Relaxed structures: La8Sb3As2S3

A uniaxial stress strained La8Sb3As2S3 along [001]. Positive strain is tensile. Indices refer to the conventional cell of the ordered crystal (C2/m). The atoms and the rest of the lattice relaxed, so that the only stress is the imposed one.

La8Sb3As2S3 (C2/m), -1% uniaxial strain along [001], relaxed in r2SCAN:
{"group": "C2/m", "cell": {"a": 15.207, "b": 8.878, "c": 8.73, "beta": 124.75}, "sites": [["As", "4e", 0.25, 0.25, 0], ["La", "4i", 0.245, 0.5, 0.2432], ["La", "4i", 0.2499, 0, 0.2497], ["La", "8j", 0.0002, 0.2559, 0.7562], ["S", "2b", 0, 0.5, 0], ["S", "4f", 0.25, 0.25, 0.5], ["Sb", "2a", 0, 0, 0], ["Sb", "2c", 0, 0, 0.5], ["Sb", "2d", 0, 0.5, 0.5]]}

La8Sb3As2S3 (C2/m), -1% uniaxial strain along [001], relaxed in PBEsol:
{"group": "C2/m", "cell": {"a": 14.969, "b": 8.755, "c": 8.596, "beta": 124.7}, "sites": [["As", "4e", 0.25, 0.25, 0], ["La", "4i", 0.2439, 0.5, 0.244], ["La", "4i", 0.2499, 0, 0.2513], ["La", "8j", 0.0007, 0.2568, 0.2439], ["S", "2b", 0, 0.5, 0], ["S", "4f", 0.25, 0.25, 0.5], ["Sb", "2a", 0, 0, 0], ["Sb", "2c", 0, 0, 0.5], ["Sb", "2d", 0, 0.5, 0.5]]}

La8Sb3As2S3 (C2/m), -1% uniaxial strain along [001], relaxed in HSE06:
{"group": "C2/m", "cell": {"a": 15.144, "b": 8.84, "c": 8.695, "beta": 124.74}, "sites": [["As", "4e", 0.25, 0.25, 0], ["La", "4i", 0.2451, 0.5, 0.2432], ["La", "4i", 0.2499, 0, 0.2496], ["La", "8j", 0.0003, 0.2558, 0.7562], ["S", "2b", 0, 0.5, 0], ["S", "4f", 0.25, 0.25, 0.5], ["Sb", "2a", 0, 0, 0], ["Sb", "2c", 0, 0, 0.5], ["Sb", "2d", 0, 0.5, 0.5]]}

La8Sb3As2S3 (C2/m), -0.5% uniaxial strain along [001], relaxed in r2SCAN:
{"group": "C2/m", "cell": {"a": 15.23, "b": 8.855, "c": 8.775, "beta": 124.89}, "sites": [["As", "4e", 0.25, 0.25, 0], ["La", "4i", 0.245, 0.5, 0.2429], ["La", "4i", 0.2499, 0, 0.2495], ["La", "8j", 0.0002, 0.2559, 0.7561], ["S", "2b", 0, 0.5, 0], ["S", "4f", 0.25, 0.25, 0.5], ["Sb", "2a", 0, 0, 0], ["Sb", "2c", 0, 0, 0.5], ["Sb", "2d", 0, 0.5, 0.5]]}

La8Sb3As2S3 (C2/m), -0.5% uniaxial strain along [001], relaxed in PBEsol:
{"group": "C2/m", "cell": {"a": 14.993, "b": 8.729, "c": 8.64, "beta": 124.85}, "sites": [["As", "4e", 0.25, 0.25, 0], ["La", "4i", 0.2439, 0.5, 0.2438], ["La", "4i", 0.25, 0, 0.2512], ["La", "8j", 0.0007, 0.2567, 0.244], ["S", "2b", 0, 0.5, 0], ["S", "4f", 0.25, 0.25, 0.5], ["Sb", "2a", 0, 0, 0], ["Sb", "2c", 0, 0, 0.5], ["Sb", "2d", 0, 0.5, 0.5]]}

La8Sb3As2S3 (C2/m), -0.5% uniaxial strain along [001], relaxed in HSE06:
{"group": "C2/m", "cell": {"a": 15.168, "b": 8.818, "c": 8.739, "beta": 124.89}, "sites": [["As", "4e", 0.25, 0.25, 0], ["La", "4i", 0.245, 0.5, 0.2429], ["La", "4i", 0.2499, 0, 0.2495], ["La", "8j", 0.0003, 0.2558, 0.7561], ["S", "2b", 0, 0.5, 0], ["S", "4f", 0.25, 0.25, 0.5], ["Sb", "2a", 0, 0, 0], ["Sb", "2c", 0, 0, 0.5], ["Sb", "2d", 0, 0.5, 0.5]]}

La8Sb3As2S3 (C2/m), +0.5% uniaxial strain along [001], relaxed in r2SCAN:
{"group": "C2/m", "cell": {"a": 15.275, "b": 8.81, "c": 8.863, "beta": 125.19}, "sites": [["As", "4e", 0.25, 0.25, 0], ["La", "4i", 0.2449, 0.5, 0.2423], ["La", "4i", 0.25, 0.5, 0.7508], ["La", "8j", 0.0001, 0.2558, 0.7559], ["S", "2b", 0, 0.5, 0], ["S", "4f", 0.25, 0.25, 0.5], ["Sb", "2a", 0, 0, 0], ["Sb", "2c", 0, 0, 0.5], ["Sb", "2d", 0, 0.5, 0.5]]}

La8Sb3As2S3 (C2/m), +0.5% uniaxial strain along [001], relaxed in PBEsol:
{"group": "C2/m", "cell": {"a": 15.04, "b": 8.68, "c": 8.726, "beta": 125.14}, "sites": [["As", "4e", 0.25, 0.25, 0], ["La", "4i", 0.2439, 0.5, 0.2434], ["La", "4i", 0.25, 0.5, 0.7491], ["La", "8j", 0.0007, 0.2567, 0.2441], ["S", "2b", 0, 0.5, 0], ["S", "4f", 0.25, 0.25, 0.5], ["Sb", "2a", 0, 0, 0], ["Sb", "2c", 0, 0, 0.5], ["Sb", "2d", 0, 0.5, 0.5]]}

La8Sb3As2S3 (C2/m), +0.5% uniaxial strain along [001], relaxed in HSE06:
{"group": "C2/m", "cell": {"a": 15.213, "b": 8.773, "c": 8.827, "beta": 125.19}, "sites": [["As", "4e", 0.25, 0.25, 0], ["La", "4i", 0.2449, 0.5, 0.2424], ["La", "4i", 0.25, 0.5, 0.7509], ["La", "8j", 0.0002, 0.2557, 0.7559], ["S", "2b", 0, 0.5, 0], ["S", "4f", 0.25, 0.25, 0.5], ["Sb", "2a", 0, 0, 0], ["Sb", "2c", 0, 0, 0.5], ["Sb", "2d", 0, 0.5, 0.5]]}

La8Sb3As2S3 (C2/m), +1% uniaxial strain along [001], relaxed in r2SCAN:
{"group": "C2/m", "cell": {"a": 15.298, "b": 8.788, "c": 8.907, "beta": 125.34}, "sites": [["As", "4e", 0.25, 0.25, 0], ["La", "4i", 0.2448, 0.5, 0.242], ["La", "4i", 0.2499, 0.5, 0.751], ["La", "8j", 0, 0.2557, 0.7557], ["S", "2b", 0, 0.5, 0], ["S", "4f", 0.25, 0.25, 0.5], ["Sb", "2a", 0, 0, 0], ["Sb", "2c", 0, 0, 0.5], ["Sb", "2d", 0, 0.5, 0.5]]}

La8Sb3As2S3 (C2/m), +1% uniaxial strain along [001], relaxed in PBEsol:
{"group": "C2/m", "cell": {"a": 15.063, "b": 8.655, "c": 8.77, "beta": 125.29}, "sites": [["As", "4e", 0.25, 0.25, 0], ["La", "4i", 0.2438, 0.5, 0.2432], ["La", "4i", 0.2499, 0.5, 0.7492], ["La", "8j", 0.0008, 0.2566, 0.2442], ["S", "2b", 0, 0.5, 0], ["S", "4f", 0.25, 0.25, 0.5], ["Sb", "2a", 0, 0, 0], ["Sb", "2c", 0, 0, 0.5], ["Sb", "2d", 0, 0.5, 0.5]]}

La8Sb3As2S3 (C2/m), +1% uniaxial strain along [001], relaxed in HSE06:
{"group": "C2/m", "cell": {"a": 15.236, "b": 8.752, "c": 8.871, "beta": 125.34}, "sites": [["As", "4e", 0.25, 0.25, 0], ["La", "4i", 0.2449, 0.5, 0.242], ["La", "4i", 0.2499, 0.5, 0.7511], ["La", "8j", 0.0001, 0.2556, 0.7557], ["S", "2b", 0, 0.5, 0], ["S", "4f", 0.25, 0.25, 0.5], ["Sb", "2a", 0, 0, 0], ["Sb", "2c", 0, 0, 0.5], ["Sb", "2d", 0, 0.5, 0.5]]}

La8Sb3As2S3 (C2/m), +1% uniaxial strain along [001], other dimensions held, relaxed in r2SCAN:
{"group": "C2/m", "cell": {"a": 15.302, "b": 8.832, "c": 8.907, "beta": 125.31}, "sites": [["As", "4e", 0.25, 0.25, 0], ["La", "4i", 0.2448, 0.5, 0.2418], ["La", "4i", 0.25, 0.5, 0.7512], ["La", "8j", 0, 0.2556, 0.2444], ["S", "2b", 0, 0.5, 0], ["S", "4f", 0.25, 0.25, 0.5], ["Sb", "2a", 0, 0, 0], ["Sb", "2c", 0, 0, 0.5], ["Sb", "2d", 0, 0.5, 0.5]]}

La8Sb3As2S3 (C2/m), +1% uniaxial strain along [001], other dimensions held, relaxed in PBEsol:
{"group": "C2/m", "cell": {"a": 15.066, "b": 8.704, "c": 8.77, "beta": 125.27}, "sites": [["As", "4e", 0.25, 0.25, 0], ["La", "4i", 0.2438, 0.5, 0.2429], ["La", "4i", 0.2499, 0.5, 0.7495], ["La", "8j", 0.0008, 0.2565, 0.2444], ["S", "2b", 0, 0.5, 0], ["S", "4f", 0.25, 0.25, 0.5], ["Sb", "2a", 0, 0, 0], ["Sb", "2c", 0, 0, 0.5], ["Sb", "2d", 0, 0.5, 0.5]]}

La8Sb3As2S3 (C2/m), +1% uniaxial strain along [001], other dimensions held, relaxed in HSE06:
{"group": "C2/m", "cell": {"a": 15.241, "b": 8.795, "c": 8.871, "beta": 125.31}, "sites": [["As", "4e", 0.25, 0.25, 0], ["La", "4i", 0.2449, 0.5, 0.2418], ["La", "4i", 0.25, 0.5, 0.7513], ["La", "8j", 0.0001, 0.2555, 0.7556], ["S", "2b", 0, 0.5, 0], ["S", "4f", 0.25, 0.25, 0.5], ["Sb", "2a", 0, 0, 0], ["Sb", "2c", 0, 0, 0.5], ["Sb", "2d", 0, 0.5, 0.5]]}
